Relaxed surfaces of LaMoN3 (C2/c)

Miller indices refer to the conventional cell with roughly a = 10.7 Å, b = 10.0 Å, c = 6.3 Å, beta = 107.7°. A slab's termination, or an adsorbate's site, needn't be the most stable one. Unless it was free, the lattice is the bulk crystal's, which may come from another functional.

A (110) slab (8 La, 8 Mo and 24 N atoms), relaxed in PBEsol:
40
Lattice="6.263 0 0 1.6298 7.1307 0 0 0 29.8859" pbc="T T F"
N 3.91 1.446 7.954
La 4.646 6.483 8.506
N 3.593 4.319 8.682
Mo 4.044 2.641 9.231
N 2.662 7.023 9.481
N 5.79 2.559 10.143
La 1.864 4.898 10.36
Mo 0.958 1.393 10.523
N 5.856 6.045 10.541
N 2.668 2.349 10.56
N 0.482 0.848 12.151
Mo 5.364 5.618 12.201
N 3.609 4.752 12.317
La 4.673 2.168 12.596
N 6.802 4.481 12.702
N 5.332 7.087 13.268
Mo 2.248 4.377 13.616
N 2.699 2.752 14.141
La 1.564 0.646 14.286
N 5.644 1.596 14.87
N 2.249 5.535 15.016
La 6.329 6.485 15.6
N 5.194 4.378 15.745
Mo 5.645 2.753 16.27
N 2.561 0.044 16.618
N 1.091 2.65 17.184
La 3.22 4.963 17.29
N 4.284 2.379 17.569
Mo 2.529 1.513 17.685
N 7.411 6.283 17.735
N 2.036 1.086 19.345
N 5.225 4.782 19.325
Mo 6.935 5.738 19.363
La 6.029 2.233 19.526
N 2.102 4.572 19.743
N 5.231 0.108 20.405
Mo 3.849 4.489 20.655
N 4.3 2.812 21.204
La 3.246 0.648 21.38
N 3.983 5.685 21.932

A (110) slab (8 La, 8 Mo and 24 N atoms), relaxed in PBEsol with the first 16 atoms held:
40
Lattice="6.263 0 0 1.6298 7.1307 0 0 0 28.3373" pbc="T T F"
N 5.218 4.362 11.492
Mo 5.678 2.744 12.037
N 2.543 0.035 12.214
N 1.146 2.709 12.934
La 3.196 4.912 12.862
Mo 2.547 1.482 13.322
N 4.277 2.378 13.271
N 7.436 6.292 13.388
N 2.087 0.966 14.95
Mo 6.976 5.776 15.015
N 5.245 4.88 15.066
N 2.114 4.549 15.404
La 6.327 2.346 15.475
N 5.35 0.092 16.123
Mo 3.844 4.514 16.3
N 4.304 2.896 16.845
N 4.289 0.447 6.802
Mo 5.376 6.326 7.902
N 3.495 5.708 8.028
N 6.649 4.979 8.324
La 4.621 2.277 8.37
Mo 2.169 4.729 8.936
N 2.518 2.943 9.022
N 3.747 0.315 9.352
La 1.592 0.65 10.018
N 5.74 1.669 10.569
N 2.236 5.501 10.612
La 6.373 6.405 11.236
La 3.15 0.852 17.101
N 1.023 1.757 17.725
N 3.783 5.589 17.768
La 1.668 6.607 18.319
N 5.775 6.943 18.985
N 7.005 4.315 19.315
Mo 1.09 2.529 19.402
N 2.874 2.278 20.014
La 4.902 4.981 19.967
N 6.027 1.55 20.31
Mo 4.146 0.931 20.435
N 5.234 6.81 21.536

A (010) slab (12 La, 12 Mo and 36 N atoms), relaxed in PBEsol:
60
Lattice="6.263 0 0 -3.0033 10.1738 0 0 0 30.4808" pbc="T T F"
N -0.304 1.31 7.992
N 0.432 8.864 7.992
La 1.566 0 8.74
N -1.061 3.858 9.239
N 1.189 6.315 9.239
Mo 5.3 2.06 9.422
La 3.196 5.087 9.367
Mo 1.091 8.114 9.422
N 3.468 1.425 9.965
N 2.923 8.749 9.965
N 0.461 1.534 10.638
N -0.333 8.64 10.638
La 0.064 5.087 11.083
Mo 2.202 2.14 11.191
Mo -2.074 8.034 11.191
N 2.252 3.98 11.252
N 4.139 6.194 11.252
La 4.697 0 12.146
N 2.722 1.44 12.735
N 3.669 8.734 12.735
N -1.021 3.764 12.829
N 1.149 6.41 12.829
La 3.196 5.087 13.379
N 5.679 1.161 14.135
N 0.712 9.012 14.135
La 1.566 0 14.319
Mo -0.583 2.98 14.349
Mo 0.711 7.194 14.349
N 1.14 3.591 15.013
N -1.012 6.583 15.013
N 4.271 3.591 15.468
N 2.12 6.583 15.468
Mo 2.549 2.98 16.132
Mo 3.842 7.194 16.132
La 4.697 0 16.162
N 2.548 1.161 16.346
N -2.42 9.012 16.346
La 0.064 5.087 17.102
N -0.409 1.44 17.746
N 2.111 3.764 17.652
N 4.28 6.41 17.652
N 0.537 8.734 17.746
La 1.566 0 18.335
N -0.88 3.98 19.229
N 1.008 6.194 19.229
Mo 5.334 2.14 19.29
Mo 1.058 8.034 19.29
La 3.196 5.087 19.398
N 3.592 1.534 19.843
N 2.799 8.64 19.843
N 0.336 1.425 20.516
N -0.208 8.749 20.516
Mo 2.169 2.06 21.059
La 0.064 5.087 21.114
Mo -2.04 8.114 21.059
N 2.071 3.858 21.242
N 4.32 6.315 21.242
La 4.697 0 21.741
N 2.828 1.31 22.489
N 3.563 8.864 22.489

A (22-1) slab (16 La, 16 Mo and 48 N atoms), relaxed in PBEsol:
80
Lattice="7.3146 0 0 -2.3039 12.8166 0 0 0 28.2827" pbc="T T F"
N 0.587 8.652 7.916
N 2.344 6.193 8.301
Mo 3.056 4.518 8.372
N 3.86 9.637 8.384
N 6.486 1.88 8.544
N -0.906 11.433 8.474
N 3.837 0.471 8.587
La 1.447 0.873 8.701
La 1.468 10.759 8.904
Mo 1.045 7.454 9.064
N 1.97 3.423 9.306
La -0.454 4.103 9.342
N 4.508 4.798 9.296
Mo 4.942 10.669 9.348
Mo 5.295 0.932 9.532
La 4.515 7.457 9.617
N -0.415 6.506 9.694
N 3.725 12.095 10.023
N 1.852 8.508 10.44
N 5.585 9.415 10.497
N 1.514 0.931 11.057
N 4.92 1.914 11.2
N 1.062 11.3 11.573
N -0.069 3.861 11.677
La 2.398 3.076 11.905
N 4.983 6.925 12.026
Mo 1.588 9.518 12.05
N 2.425 5.564 12.101
La 0.127 6.292 12.209
Mo -0.248 12.561 12.268
Mo 5.834 2.97 12.475
La 3.255 12.411 12.72
La 5.381 9.214 12.796
N 3.085 9.87 12.915
N -1.669 11.686 12.973
Mo 3.881 5.915 13.053
N 0.47 8.543 13.113
N 4.548 4.159 13.294
N 2.865 0.929 13.523
N 6.424 1.779 13.636
N -0.018 5.964 14.647
N 3.541 6.814 14.759
N 1.858 3.584 14.989
Mo 2.525 1.827 15.23
N 3.632 12.017 15.169
N -1.543 8.873 15.31
N 1.017 10.69 15.367
La -1.279 11.345 15.487
La 0.848 8.148 15.563
Mo 0.572 4.773 15.808
Mo 4.35 7.999 16.015
La 6.279 1.451 16.073
N 3.982 2.179 16.181
Mo 2.514 11.042 16.233
N 1.423 0.818 16.257
La 4.008 4.667 16.378
N 6.475 3.882 16.605
N 3.041 9.259 16.709
N 1.487 5.829 17.082
N 4.892 6.811 17.226
N -1.483 11.144 17.786
N 2.25 12.051 17.843
N 0.378 8.465 18.26
N 6.822 1.237 18.588
La 1.891 0.286 18.666
Mo 1.112 6.811 18.751
La -0.455 3.639 18.941
Mo -0.84 9.89 18.935
N 1.898 2.945 18.987
N 4.436 4.32 18.977
Mo 5.361 0.289 19.219
La 2.634 9.8 19.378
La 4.959 6.87 19.582
N -0.08 5.863 19.739
N 2.57 7.272 19.696
N 5.008 9.126 19.809
Mo 3.35 3.225 19.911
N 0.242 10.923 19.899
N 4.062 1.55 19.982
N 3.515 11.907 20.367
